Relaxed structures from a DFT study of these cases:
- the reaction Ru(tmm)(CO)3 → Ru(tmm)(CO)2* + CO (Ru(tmm)(CO)3 = tricarbonyl(trimethylenemethane)ruthenium) at a full inhibitor layer of (dimethylamino)trimethylsilane (bound by SiMe3(NMe2) + H* → SiC3H9* + C2H7N; 2.5 per nm²), less one molecule per cell, on amorphous HfO2 with 6.7 OH per nm²
- tricarbonyl(trimethylenemethane)ruthenium adsorbed on a full inhibitor layer of (dimethylamino)trimethylsilane (bound by SiMe3(NMe2) + H* → SiC3H9* + C2H7N; 2.5 per nm²), less one molecule per cell, on amorphous HfO2 with 6.7 OH per nm²
- the reaction O-H* + Ru(tmm)(CO)3 → O-Ru(CO)3(tmm·H)* (Ru(tmm)(CO)3 = tricarbonyl(trimethylenemethane)ruthenium) at a full inhibitor layer of (dimethylamino)trimethylsilane (bound by SiMe3(NMe2) + H* → SiC3H9* + C2H7N; 2.5 per nm²), less one molecule per cell, on amorphous HfO2 with 6.7 OH per nm²
- the reaction O-H* + Ru(tmm)(CO)3 → O-Ru(CO)3(tmm·H)* (Ru(tmm)(CO)3 = tricarbonyl(trimethylenemethane)ruthenium) at a full inhibitor layer of (dimethylamino)trimethylsilane (bound by SiMe3(NMe2) + H* → SiC3H9* + C2H7N; 2.5 per nm²) on amorphous HfO2 with 6.7 OH per nm²
- the reaction Ru(tmm)(CO)3 → Ru(tmm)(CO)2* + CO (Ru(tmm)(CO)3 = tricarbonyl(trimethylenemethane)ruthenium) at a full inhibitor layer of (dimethylamino)trimethylsilane (bound by SiMe3(NMe2) + H* → SiC3H9* + C2H7N; 2.5 per nm²) on amorphous HfO2 with 6.7 OH per nm²
- tricarbonyl(trimethylenemethane)ruthenium adsorbed on a full inhibitor layer of (dimethylamino)trimethylsilane (bound by SiMe3(NMe2) + H* → SiC3H9* + C2H7N; 2.5 per nm²) on amorphous HfO2 with 6.7 OH per nm²

They can include metastable forms and reference structures, such as a clean host or a free molecule. Learned potentials proposed many of the starting structures, and made any amorphous part.

A slab (C16H44Hf28O66RuSi3), relaxed in r2SCAN+rVV10 with the first 49 atoms held:
158
Lattice="11.0452 0 0 -0.3012 10.8186 0 0 0 32.5" pbc="T T F"
H 3.936 6.808 6
O 4.147 7.473 6.655
H 0.503 1.544 7.021
H 2.618 3.776 7.005
O 1.034 0.885 7.479
O 1.971 3.436 7.627
H 6.892 8.544 7.691
O 1.544 9.102 7.869
O 9.528 8.735 8.066
Hf 3.057 7.979 8.209
H 4.377 10.627 8.22
O 2.018 6.307 8.3
O 4.565 9.685 8.312
O 6.901 8.257 8.61
Hf -0.088 9.996 8.559
O 10.165 4.413 8.75
Hf 2.333 1.742 8.914
O 4.261 1.958 8.916
Hf 1.026 4.792 8.981
H 6.879 6.044 8.958
O 9.872 0.572 9.287
O 6.962 5.309 9.578
O 7.571 2.533 9.751
Hf 8.725 8.243 9.782
O 1.72 0.124 9.932
Hf 5.617 9.168 10.042
O 1.548 3.061 10.13
Hf 8.717 4.309 10.109
O 3.958 7.954 10.117
Hf 5.618 2.347 10.356
O 9.403 6.454 10.389
O 10.53 9.066 10.431
O 5.564 0.263 10.567
Hf 8.797 1.012 10.78
O 7.66 9.826 10.836
O 0.983 5.385 10.872
O 5.046 4.194 10.951
O 6.887 7.56 10.973
O 9.74 2.813 11.216
Hf 6.206 5.764 11.69
O 1.466 8.172 11.661
Hf 0.733 10.249 11.7
Hf -0.152 6.857 11.828
Hf 0.517 3.438 11.92
O 7.726 4.499 11.956
O 4.279 2.079 12.061
O 6.846 1.814 12.203
Hf 3.387 7.977 12.179
O 5.192 9.052 12.168
O 9.962 0.181 12.265
O 0.994 1.492 12.348
O 4.175 6.125 12.345
Hf 5.177 0.305 12.645
O 10.286 5.046 12.597
O 2.785 10.195 12.572
Hf 4.039 3.956 12.808
O 9.403 8.102 12.798
Hf 7.379 8.694 12.753
O 2.069 4.014 13.149
O 6.741 6.892 13.471
O 6.709 10.463 13.494
Hf 7.486 3.148 13.582
O 5.808 4.317 13.589
O 0.439 9.911 13.733
O 0.381 6.882 13.924
Hf 10.777 1.067 13.992
O -0.066 3.16 14.196
O 2.99 8.105 14.247
O 8.849 1.742 14.315
O 4.501 0.015 14.561
Hf 10.232 5.159 14.581
O 3.862 2.8 14.825
O 8.291 4.695 14.835
Hf 10.136 8.61 14.751
Hf 2.25 10.082 14.756
O 6.479 1.886 14.933
H 5.751 4.884 14.932
O 7.933 8.763 14.862
O 1.552 1.237 15.067
Hf 1.864 3.343 15.098
O 3.214 5.241 15.14
Hf 7.889 0.153 15.17
Hf 7.444 6.669 15.378
Hf 1.892 6.823 15.384
O 9.609 10.532 15.398
O 9.48 6.843 15.627
O 0.755 5.033 15.813
Hf 4.837 1.465 15.924
O 5.849 5.322 15.857
O 0.981 8.645 15.875
O 3.371 0.017 16.691
O 6.658 0.236 16.854
Hf 4.175 4.871 16.908
O 6.774 7.494 17.043
O 2.551 3.436 17.143
H 10.457 2.874 17.153
O 2.888 6.574 17.234
H 0.174 1.277 17.281
H 2.727 0.201 17.381
O 5.114 2.97 17.434
H 6.124 7.033 17.589
C -0.003 2.219 17.807
H 6.018 3.063 17.756
H 8.34 8.799 17.992
H 7.641 4.103 18.066
H 2.887 7.076 18.053
H 9.121 10.399 18.135
Si 1.567 3.024 18.425
Si 6.675 10.607 18.434
H 8.266 5.667 18.54
H 5.001 8.768 18.498
C 8.33 9.75 18.525
O 5.014 5.665 18.56
H 0.684 9.237 18.603
H 10.418 2.002 18.68
H 0.621 5.273 18.748
C 7.743 4.781 18.918
H 2.485 9.114 18.959
H 4.335 10.328 19.012
H 7.936 1.984 19.108
C 5.204 9.668 19.079
H 3.588 1.913 19.326
C 1.469 8.898 19.27
H 2.221 0.789 19.359
C 1.153 4.557 19.377
C 7.154 1.32 19.485
C 2.514 1.831 19.508
H 6.227 1.888 19.568
H 8.4 4.297 19.647
H 8.561 9.568 19.58
Si 6.138 5.36 19.718
H 2.058 5.042 19.751
H 10.122 7.945 19.948
H 7.009 7.663 19.994
C 1.229 7.743 20.078
H 5.336 9.4 20.129
H 0.524 4.32 20.24
H 7.442 1.032 20.5
H 4.922 3.303 20.465
H 2.342 2.052 20.564
C -0.103 7.616 20.575
C 6.608 6.899 20.663
H 3.298 7.617 20.722
C 5.406 4.153 20.944
C 2.269 7.432 21.013
O 10.489 0.777 21.08
H 5.771 7.328 21.218
C -0.129 10.726 21.245
H 10.722 6.822 21.278
H 7.388 6.649 21.389
H 4.642 4.67 21.533
Ru 1.114 9.288 21.462
H 6.152 3.765 21.641
H 2.11 6.629 21.721
C 2.663 10.349 21.835
O 3.923 0.111 22.061
C 0.694 8.893 23.284
O 0.424 8.615 24.361

A slab (C16H44Hf28O66RuSi3), relaxed in r2SCAN+rVV10 with the first 49 atoms held:
158
Lattice="11.0452 0 0 -0.3012 10.8186 0 0 0 32.5" pbc="T T F"
H 3.936 6.808 6
O 4.147 7.473 6.655
H 0.503 1.544 7.021
H 2.618 3.776 7.005
O 1.034 0.885 7.479
O 1.971 3.436 7.627
H 6.892 8.544 7.691
O 1.544 9.102 7.869
O 9.528 8.735 8.066
Hf 3.057 7.979 8.209
H 4.377 10.627 8.22
O 2.018 6.307 8.3
O 4.565 9.685 8.312
O 6.901 8.257 8.61
Hf -0.088 9.996 8.559
O 10.165 4.413 8.75
Hf 2.333 1.742 8.914
O 4.261 1.958 8.916
Hf 1.026 4.792 8.981
H 6.879 6.044 8.958
O 9.872 0.572 9.287
O 6.962 5.309 9.578
O 7.571 2.533 9.751
Hf 8.725 8.243 9.782
O 1.72 0.124 9.932
Hf 5.617 9.168 10.042
O 1.548 3.061 10.13
Hf 8.717 4.309 10.109
O 3.958 7.954 10.117
Hf 5.618 2.347 10.356
O 9.403 6.454 10.389
O 10.53 9.066 10.431
O 5.564 0.263 10.567
Hf 8.797 1.012 10.78
O 7.66 9.826 10.836
O 0.983 5.385 10.872
O 5.046 4.194 10.951
O 6.887 7.56 10.973
O 9.74 2.813 11.216
Hf 6.206 5.764 11.69
O 1.466 8.172 11.661
Hf 0.733 10.249 11.7
Hf -0.152 6.857 11.828
Hf 0.517 3.438 11.92
O 7.726 4.499 11.956
O 4.279 2.079 12.061
O 6.846 1.814 12.203
Hf 3.387 7.977 12.179
O 5.192 9.052 12.168
O 9.964 0.185 12.263
O 0.998 1.493 12.349
O 4.174 6.122 12.347
Hf 5.184 0.307 12.645
O 10.281 5.043 12.592
O 2.784 10.193 12.571
Hf 4.038 3.955 12.81
O 9.4 8.105 12.805
Hf 7.376 8.68 12.758
O 2.069 4.011 13.152
O 6.743 6.882 13.477
O 6.719 10.458 13.486
Hf 7.479 3.152 13.582
O 5.802 4.317 13.604
O 0.439 9.912 13.729
O 0.386 6.874 13.912
Hf 10.78 1.07 13.99
O -0.063 3.16 14.199
O 2.997 8.101 14.244
O 8.85 1.75 14.317
O 4.504 0.006 14.555
Hf 10.234 5.156 14.576
O 3.854 2.787 14.835
O 8.288 4.702 14.844
Hf 10.143 8.611 14.753
Hf 2.251 10.078 14.753
O 6.47 1.873 14.912
O 7.914 8.751 14.888
H 5.729 4.917 14.952
O 1.55 1.234 15.076
Hf 1.863 3.343 15.104
O 3.201 5.222 15.148
Hf 7.89 0.158 15.159
Hf 7.465 6.665 15.401
Hf 1.895 6.82 15.373
O 9.605 10.531 15.384
O 9.499 6.84 15.616
O 0.75 5.034 15.818
Hf 4.838 1.455 15.922
O 5.828 5.359 15.873
O 0.979 8.64 15.857
O 3.095 10.8 16.685
O 6.678 0.26 16.855
Hf 4.163 4.87 16.926
H 10.46 2.91 17.198
O 2.536 3.455 17.168
O 2.913 6.615 17.21
O 6.937 7.364 17.179
H 0.21 1.329 17.311
H 2.781 0.07 17.419
O 5.117 2.966 17.407
H 6.339 6.863 17.746
H 5.993 3.081 17.789
C 0.003 2.257 17.852
H 2.904 7.162 17.999
H 8.376 8.907 18.006
H 9.242 10.465 17.994
Si 6.806 10.764 18.434
Si 1.562 3.083 18.465
C 8.449 9.889 18.48
H 5.275 8.87 18.636
H 10.419 2.012 18.712
H 0.59 5.333 18.72
O 4.866 5.508 18.684
H 7.893 2.295 18.766
O 1.472 8.75 18.939
C 5.442 9.779 19.218
H 4.508 10.349 19.238
H 2.332 0.861 19.321
C 7.288 1.58 19.336
C 1.125 4.645 19.38
H 6.316 2.03 19.547
H 3.582 2.098 19.51
H 8.752 9.739 19.521
C 2.509 1.91 19.579
H 2.017 5.156 19.751
H 7.1 7.323 19.921
C 1.074 9.004 19.983
H 7.62 5.649 20.078
H 0.485 4.412 20.237
H 5.686 9.498 20.246
H 7.792 1.436 20.295
Si 5.158 5.795 20.266
H 3.906 7.963 20.319
C 6.916 6.392 20.462
H 2.215 2.029 20.625
C 3.959 7.067 20.939
H 9.569 7.487 20.933
H 5.609 3.448 21.004
H 2.95 6.658 21.026
O 10.526 1.279 21.243
H 3.905 3.864 21.204
C 4.924 4.248 21.289
C 0 0.272 21.417
H 7.151 6.559 21.517
C 9.62 8.215 21.732
H 0.637 6.537 21.761
Ru 0.484 9.385 21.758
H 4.262 7.386 21.942
H 8.732 8.82 21.876
H 5.102 4.47 22.345
C 2.194 10.015 22.346
C 0.645 7.289 22.541
O 3.217 10.369 22.718
C 10.471 7.965 22.853
H 1.394 7.17 23.314
C 10.599 9.054 23.772
H 9.736 9.679 23.963
H 0.272 8.973 24.579

A slab (C16H44Hf28O66RuSi3), relaxed in r2SCAN+rVV10 with the first 49 atoms held:
158
Lattice="11.0452 0 0 -0.3012 10.8186 0 0 0 32.5" pbc="T T F"
H 3.936 6.808 6
O 4.147 7.473 6.655
H 0.503 1.544 7.021
H 2.618 3.776 7.005
O 1.034 0.885 7.479
O 1.971 3.436 7.627
H 6.892 8.544 7.691
O 1.544 9.102 7.869
O 9.528 8.735 8.066
Hf 3.057 7.979 8.209
H 4.377 10.627 8.22
O 2.018 6.307 8.3
O 4.565 9.685 8.312
O 6.901 8.257 8.61
Hf -0.088 9.996 8.559
O 10.165 4.413 8.75
Hf 2.333 1.742 8.914
O 4.261 1.958 8.916
Hf 1.026 4.792 8.981
H 6.879 6.044 8.958
O 9.872 0.572 9.287
O 6.962 5.309 9.578
O 7.571 2.533 9.751
Hf 8.725 8.243 9.782
O 1.72 0.124 9.932
Hf 5.617 9.168 10.042
O 1.548 3.061 10.13
Hf 8.717 4.309 10.109
O 3.958 7.954 10.117
Hf 5.618 2.347 10.356
O 9.403 6.454 10.389
O 10.53 9.066 10.431
O 5.564 0.263 10.567
Hf 8.797 1.012 10.78
O 7.66 9.826 10.836
O 0.983 5.385 10.872
O 5.046 4.194 10.951
O 6.887 7.56 10.973
O 9.74 2.813 11.216
Hf 6.206 5.764 11.69
O 1.466 8.172 11.661
Hf 0.733 10.249 11.7
Hf -0.152 6.857 11.828
Hf 0.517 3.438 11.92
O 7.726 4.499 11.956
O 4.279 2.079 12.061
O 6.846 1.814 12.203
Hf 3.387 7.977 12.179
O 5.192 9.052 12.168
O 9.962 0.181 12.264
O 0.994 1.492 12.348
O 4.175 6.125 12.345
Hf 5.176 0.304 12.645
O 10.286 5.046 12.597
O 2.786 10.195 12.572
Hf 4.039 3.956 12.809
O 9.403 8.103 12.798
Hf 7.379 8.695 12.753
O 2.069 4.015 13.149
O 6.741 6.892 13.471
O 6.708 10.463 13.494
Hf 7.486 3.148 13.582
O 5.809 4.317 13.59
O 0.44 9.911 13.733
O 0.38 6.882 13.924
Hf 10.777 1.068 13.992
O -0.066 3.16 14.197
O 2.99 8.105 14.247
O 8.85 1.742 14.314
O 4.5 0.015 14.561
Hf 10.232 5.158 14.582
O 3.862 2.799 14.824
O 8.291 4.695 14.835
Hf 10.136 8.61 14.751
Hf 2.25 10.082 14.757
O 6.479 1.886 14.933
H 5.752 4.881 14.933
O 7.934 8.764 14.861
O 1.552 1.237 15.068
Hf 1.864 3.343 15.098
O 3.215 5.241 15.139
Hf 7.889 0.153 15.17
Hf 7.442 6.669 15.377
Hf 1.893 6.823 15.384
O 9.611 10.533 15.398
O 9.479 6.843 15.627
O 0.756 5.033 15.813
Hf 4.836 1.466 15.924
O 5.85 5.32 15.858
O 0.982 8.645 15.875
O 3.374 0.015 16.691
O 6.664 0.236 16.855
Hf 4.175 4.873 16.908
O 6.765 7.5 17.037
O 2.554 3.435 17.142
H 10.449 2.906 17.182
O 2.886 6.575 17.233
H 0.164 1.303 17.265
H 2.733 0.192 17.386
O 5.117 2.972 17.434
H 6.117 7.038 17.585
H 6.025 3.067 17.745
C -0.005 2.234 17.813
H 8.335 8.792 17.987
H 7.644 4.12 18.074
H 2.887 7.078 18.051
H 9.137 10.382 18.13
Si 1.575 3.021 18.427
Si 6.693 10.619 18.435
H 8.255 5.691 18.544
H 5.018 8.784 18.543
C 8.339 9.743 18.521
O 5.01 5.67 18.559
H 0.718 9.225 18.609
H 10.427 1.998 18.69
H 0.652 5.277 18.771
C 7.742 4.801 18.924
H 2.515 9.107 18.988
H 4.352 10.355 19.026
H 7.982 1.993 19.06
C 5.222 9.697 19.104
H 2.21 0.775 19.348
H 3.59 1.882 19.312
C 1.495 8.889 19.287
C 1.183 4.552 19.392
C 7.204 1.342 19.464
C 2.516 1.813 19.499
H 6.284 1.918 19.563
H 8.569 9.555 19.575
H 8.403 4.324 19.653
Si 6.13 5.363 19.722
H 2.095 5.027 19.761
H 10.142 7.933 19.937
H 6.993 7.667 20.017
C 1.248 7.734 20.093
H 5.358 9.451 20.159
H 0.559 4.317 20.259
H 4.921 3.294 20.441
H 7.515 1.064 20.476
H 2.352 2.032 20.557
C -0.09 7.607 20.575
C 6.585 6.9 20.678
H 3.308 7.611 20.763
C 5.397 4.143 20.933
C 2.276 7.426 21.04
O 10.486 0.763 21.069
H 5.74 7.327 21.223
C -0.131 10.715 21.24
H 10.728 6.813 21.275
H 7.356 6.65 21.414
H 4.626 4.65 21.521
Ru 1.113 9.282 21.471
H 6.141 3.752 21.632
H 2.108 6.623 21.748
C 2.652 10.352 21.857
O 3.905 0.124 22.092
C 0.678 8.891 23.291
O 0.409 8.616 24.368

A slab (C9H38Hf28O63Si3), relaxed in r2SCAN+rVV10 with the first 49 atoms held:
141
Lattice="11.0452 0 0 -0.3012 10.8186 0 0 0 30" pbc="T T F"
H 3.936 6.808 6
O 4.147 7.473 6.655
H 0.503 1.544 7.021
H 2.618 3.776 7.005
O 1.034 0.885 7.479
O 1.971 3.436 7.627
H 6.892 8.544 7.691
O 1.544 9.102 7.87
O 9.528 8.735 8.066
Hf 3.057 7.979 8.209
H 4.377 10.627 8.22
O 2.018 6.307 8.3
O 4.565 9.685 8.312
O 6.901 8.257 8.61
Hf -0.088 9.996 8.559
O 10.165 4.413 8.75
Hf 2.333 1.742 8.914
O 4.261 1.958 8.916
Hf 1.026 4.792 8.981
H 6.879 6.044 8.958
O 9.872 0.572 9.287
O 6.962 5.309 9.578
O 7.571 2.533 9.751
Hf 8.725 8.243 9.782
O 1.72 0.124 9.932
Hf 5.617 9.168 10.042
O 1.548 3.061 10.13
Hf 8.717 4.309 10.109
O 3.958 7.954 10.117
Hf 5.618 2.347 10.356
O 9.403 6.454 10.389
O 10.53 9.066 10.431
O 5.564 0.263 10.567
Hf 8.797 1.012 10.78
O 7.66 9.826 10.836
O 0.983 5.385 10.872
O 5.046 4.194 10.951
O 6.887 7.56 10.973
O 9.74 2.813 11.216
Hf 6.206 5.764 11.69
O 1.466 8.172 11.661
Hf 0.733 10.249 11.7
Hf -0.152 6.857 11.828
Hf 0.517 3.438 11.92
O 7.726 4.499 11.956
O 4.279 2.079 12.061
O 6.846 1.814 12.203
Hf 3.387 7.977 12.179
O 5.192 9.052 12.168
O 9.96 0.181 12.265
O 0.993 1.491 12.349
O 4.172 6.121 12.345
Hf 5.177 0.305 12.643
O 10.288 5.045 12.596
O 2.785 10.194 12.567
Hf 4.037 3.958 12.81
O 9.404 8.103 12.798
Hf 7.38 8.694 12.753
O 2.068 4.002 13.154
O 6.739 6.891 13.469
O 6.708 10.463 13.492
Hf 7.49 3.145 13.582
O 5.809 4.311 13.587
O 0.439 9.914 13.733
O 0.383 6.883 13.922
Hf 10.777 1.069 13.994
O -0.067 3.162 14.204
O 2.995 8.107 14.244
O 8.85 1.739 14.312
O 4.497 0.023 14.554
Hf 10.235 5.16 14.582
O 8.294 4.694 14.829
Hf 10.138 8.61 14.753
Hf 2.249 10.081 14.758
O 6.483 1.886 14.938
O 3.863 2.804 14.857
H 5.763 4.862 14.929
O 7.934 8.763 14.86
O 1.546 1.242 15.079
Hf 1.861 3.343 15.111
O 3.214 5.236 15.131
Hf 7.89 0.148 15.169
Hf 7.442 6.663 15.374
Hf 1.898 6.827 15.382
O 9.611 10.533 15.398
O 9.479 6.842 15.625
O 0.759 5.043 15.816
Hf 4.845 1.454 15.933
O 5.861 5.298 15.855
O 0.987 8.645 15.871
O 3.376 -0.001 16.682
O 6.653 0.217 16.847
Hf 4.178 4.858 16.894
O 6.753 7.485 17.028
O 2.536 3.453 17.168
O 2.92 6.59 17.216
H -0.015 1.629 17.263
H 2.742 0.15 17.388
H 10.369 3.278 17.402
O 5.104 2.954 17.451
H 6.115 7.011 17.58
H 6.003 3.042 17.788
C 10.948 2.505 17.914
H 8.327 8.77 17.944
H 3.031 7.126 18.005
H 7.631 4.137 18.096
H 9.127 10.355 18.093
Si 6.687 10.584 18.424
Si 1.577 3.11 18.487
O 5.005 5.669 18.546
C 8.334 9.713 18.49
H 8.232 5.704 18.591
H 5.077 8.702 18.594
H 10.374 2.197 18.794
H 0.905 5.437 18.929
H 4.321 10.26 18.948
H 7.95 1.982 18.984
C 7.72 4.808 18.956
C 5.221 9.658 19.098
H 1.998 0.756 19.226
H 3.47 1.738 19.342
C 7.211 1.318 19.439
C 2.387 1.746 19.486
C 1.401 4.655 19.509
H 8.59 9.502 19.533
H 6.286 1.878 19.582
H 8.378 4.325 19.684
Si 6.093 5.348 19.732
H 2.374 5.036 19.833
H 6.943 7.642 20.113
H 5.329 9.479 20.169
H 7.583 1.058 20.435
H 4.866 3.264 20.36
H 0.806 4.462 20.405
H 2.199 1.881 20.554
C 6.489 6.869 20.734
C 5.343 4.087 20.893
H 5.601 7.287 21.212
H 4.573 4.572 21.499
H 7.203 6.613 21.523
H 6.081 3.662 21.578

A slab (C9H38Hf28O63Si3), relaxed in r2SCAN+rVV10 with the first 49 atoms held:
141
Lattice="11.0452 0 0 -0.3012 10.8186 0 0 0 30" pbc="T T F"
H 3.936 6.808 6
O 4.147 7.473 6.655
H 0.503 1.544 7.021
H 2.618 3.776 7.005
O 1.034 0.885 7.479
O 1.971 3.436 7.627
H 6.892 8.544 7.691
O 1.544 9.102 7.87
O 9.528 8.735 8.066
Hf 3.057 7.979 8.209
H 4.377 10.627 8.22
O 2.018 6.307 8.3
O 4.565 9.685 8.312
O 6.901 8.257 8.61
Hf -0.088 9.996 8.559
O 10.165 4.413 8.75
Hf 2.333 1.742 8.914
O 4.261 1.958 8.916
Hf 1.026 4.792 8.981
H 6.879 6.044 8.958
O 9.872 0.572 9.287
O 6.962 5.309 9.578
O 7.571 2.533 9.751
Hf 8.725 8.243 9.782
O 1.72 0.124 9.932
Hf 5.617 9.168 10.042
O 1.548 3.061 10.13
Hf 8.717 4.309 10.109
O 3.958 7.954 10.117
Hf 5.618 2.347 10.356
O 9.403 6.454 10.389
O 10.53 9.066 10.431
O 5.564 0.263 10.567
Hf 8.797 1.012 10.78
O 7.66 9.826 10.836
O 0.983 5.385 10.872
O 5.046 4.194 10.951
O 6.887 7.56 10.973
O 9.74 2.813 11.216
Hf 6.206 5.764 11.69
O 1.466 8.172 11.661
Hf 0.733 10.249 11.7
Hf -0.152 6.857 11.828
Hf 0.517 3.438 11.92
O 7.726 4.499 11.956
O 4.279 2.079 12.061
O 6.846 1.814 12.203
Hf 3.387 7.977 12.179
O 5.192 9.052 12.168
O 9.965 0.184 12.264
O 0.999 1.494 12.349
O 4.183 6.126 12.352
Hf 5.174 0.305 12.643
O 10.285 5.046 12.599
O 2.785 10.194 12.571
Hf 7.383 8.701 12.747
Hf 4.042 3.954 12.818
O 9.401 8.107 12.796
O 2.07 4.025 13.15
O 6.752 6.889 13.476
O 6.716 10.471 13.469
Hf 7.481 3.153 13.582
O 5.805 4.313 13.618
O 0.441 9.909 13.73
O 0.369 6.885 13.929
Hf 10.789 1.072 13.994
O -0.056 3.164 14.206
O 2.99 8.096 14.238
O 8.86 1.755 14.304
Hf 10.221 5.162 14.585
O 4.213 10.8 14.56
O 3.847 2.765 14.793
O 8.288 4.683 14.838
Hf 10.135 8.607 14.752
Hf 2.25 10.071 14.757
O 6.481 1.867 14.934
O 7.92 8.779 14.856
Hf 7.9 0.166 15.141
O 1.556 1.234 15.075
Hf 1.867 3.354 15.105
H 5.78 4.813 15.052
O 3.21 5.213 15.172
Hf 7.401 6.673 15.373
Hf 1.903 6.814 15.38
O 9.614 10.535 15.389
O 9.439 6.846 15.621
O 0.745 5.042 15.824
Hf 4.819 1.462 15.904
O 0.98 8.638 15.868
O 5.882 5.275 15.954
O 3.083 10.809 16.688
O 6.729 0.186 16.863
O 6.556 7.568 16.941
H 6.478 8.526 16.921
Hf 4.164 4.876 16.984
H 10.518 2.734 17.228
O 2.553 3.444 17.159
O 2.94 6.653 17.204
H 2.735 0.15 17.379
H 0.355 1.211 17.386
O 5.125 2.939 17.389
H 6.019 3.073 17.719
C 0.101 2.14 17.902
H 2.926 7.159 18.019
H 9.278 10.368 18.013
H 8.336 8.879 18.174
Si 7.183 0.058 18.464
H 8.019 2.416 18.478
Si 1.599 3.095 18.483
H 0.491 5.291 18.589
C 8.463 9.892 18.564
H 10.528 1.887 18.769
O 4.601 5.306 18.851
H 5.285 9.074 18.898
C 7.492 1.764 19.183
H 2.766 1.043 19.316
C 1.051 4.674 19.295
H 4.58 10.64 19.32
H 6.843 7.223 19.416
C 5.492 10.039 19.364
H 6.567 2.255 19.495
H 1.908 5.25 19.645
H 8.778 9.804 19.608
C 2.604 2.064 19.67
H 3.585 2.519 19.825
H 3.627 8.051 19.965
H 8.125 1.686 20.071
H 0.41 4.467 20.157
H 7.405 5.777 20.25
Si 4.944 5.938 20.317
C 6.686 6.6 20.3
H 5.731 9.861 20.415
H 2.107 1.991 20.641
C 3.707 7.286 20.741
H 2.711 6.873 20.915
H 6.915 7.186 21.193
H 5.447 3.762 21.414
C 4.783 4.605 21.62
H 3.761 4.22 21.673
H 4.005 7.806 21.656
H 5.041 4.994 22.609

A slab (C9H38Hf28O63Si3), relaxed in r2SCAN+rVV10 with the first 49 atoms held:
141
Lattice="11.0452 0 0 -0.3012 10.8186 0 0 0 30" pbc="T T F"
H 3.936 6.808 6
O 4.147 7.473 6.655
H 0.503 1.544 7.021
H 2.618 3.776 7.005
O 1.034 0.885 7.479
O 1.971 3.436 7.627
H 6.892 8.544 7.691
O 1.544 9.102 7.87
O 9.528 8.735 8.066
Hf 3.057 7.979 8.209
H 4.377 10.627 8.22
O 2.018 6.307 8.3
O 4.565 9.685 8.312
O 6.901 8.257 8.61
Hf -0.088 9.996 8.559
O 10.165 4.413 8.75
Hf 2.333 1.742 8.914
O 4.261 1.958 8.916
Hf 1.026 4.792 8.981
H 6.879 6.044 8.958
O 9.872 0.572 9.287
O 6.962 5.309 9.578
O 7.571 2.533 9.751
Hf 8.725 8.243 9.782
O 1.72 0.124 9.932
Hf 5.617 9.168 10.042
O 1.548 3.061 10.13
Hf 8.717 4.309 10.109
O 3.958 7.954 10.117
Hf 5.618 2.347 10.356
O 9.403 6.454 10.389
O 10.53 9.066 10.431
O 5.564 0.263 10.567
Hf 8.797 1.012 10.78
O 7.66 9.826 10.836
O 0.983 5.385 10.872
O 5.046 4.194 10.951
O 6.887 7.56 10.973
O 9.74 2.813 11.216
Hf 6.206 5.764 11.69
O 1.466 8.172 11.661
Hf 0.733 10.249 11.7
Hf -0.152 6.857 11.828
Hf 0.517 3.438 11.92
O 7.726 4.499 11.956
O 4.279 2.079 12.061
O 6.846 1.814 12.203
Hf 3.387 7.977 12.179
O 5.192 9.052 12.168
O 9.968 0.184 12.262
O 1 1.495 12.35
O 4.184 6.126 12.351
Hf 5.173 0.304 12.643
O 10.285 5.046 12.599
O 2.786 10.194 12.57
Hf 7.384 8.702 12.746
Hf 4.042 3.953 12.817
O 9.402 8.107 12.796
O 2.07 4.027 13.151
O 6.752 6.888 13.473
O 6.716 10.471 13.469
Hf 7.482 3.151 13.582
O 5.805 4.312 13.617
O 0.441 9.91 13.731
O 0.369 6.886 13.93
Hf 10.791 1.073 13.996
O -0.056 3.166 14.208
O 2.99 8.096 14.239
O 8.86 1.755 14.302
Hf 10.223 5.163 14.586
O 4.213 10.801 14.56
O 3.846 2.764 14.792
O 8.289 4.683 14.835
Hf 10.135 8.607 14.752
Hf 2.25 10.071 14.757
O 6.483 1.868 14.938
O 7.921 8.779 14.854
H 5.782 4.804 15.049
Hf 7.9 0.166 15.141
O 1.555 1.235 15.077
Hf 1.869 3.356 15.108
O 3.211 5.214 15.176
Hf 7.399 6.669 15.368
Hf 1.904 6.815 15.382
O 9.614 10.536 15.389
O 9.438 6.847 15.621
O 0.746 5.045 15.825
Hf 4.818 1.463 15.905
O 0.982 8.639 15.869
O 5.886 5.265 15.952
O 3.082 10.81 16.687
O 6.721 0.175 16.858
O 6.53 7.57 16.918
H 6.444 8.527 16.887
Hf 4.169 4.88 16.986
O 2.557 3.448 17.162
O 2.945 6.656 17.206
H 10.507 2.77 17.264
H 2.732 0.148 17.377
H 0.342 1.242 17.392
O 5.126 2.938 17.389
H 6.025 3.072 17.708
C 0.097 2.167 17.922
H 2.939 7.164 18.02
H 8.359 8.865 18.093
H 9.269 10.383 18.061
Si 1.608 3.109 18.493
Si 6.85 10.814 18.46
H 8.016 2.335 18.59
H 0.561 5.335 18.596
C 8.448 9.853 18.551
H 10.538 1.903 18.795
H 5.229 8.999 18.798
O 4.617 5.315 18.851
C 7.427 1.678 19.24
H 2.779 1.054 19.304
C 1.084 4.695 19.309
C 5.453 9.936 19.313
H 4.549 10.551 19.307
H 6.885 7.257 19.42
H 6.485 2.174 19.486
H 8.729 9.704 19.597
C 2.607 2.069 19.673
H 1.947 5.244 19.691
H 3.585 2.525 19.846
H 7.504 5.72 20.01
H 0.413 4.496 20.149
H 7.986 1.572 20.174
C 6.799 6.528 20.228
H 3.716 7.975 20.204
Si 5.062 5.857 20.326
H 5.696 9.7 20.352
H 2.1 1.981 20.638
C 3.855 7.163 20.92
H 2.876 6.725 21.132
H 5.624 3.609 21.241
H 7.113 6.995 21.166
C 5.007 4.452 21.561
H 3.99 4.083 21.709
H 4.209 7.619 21.848
H 5.381 4.781 22.534
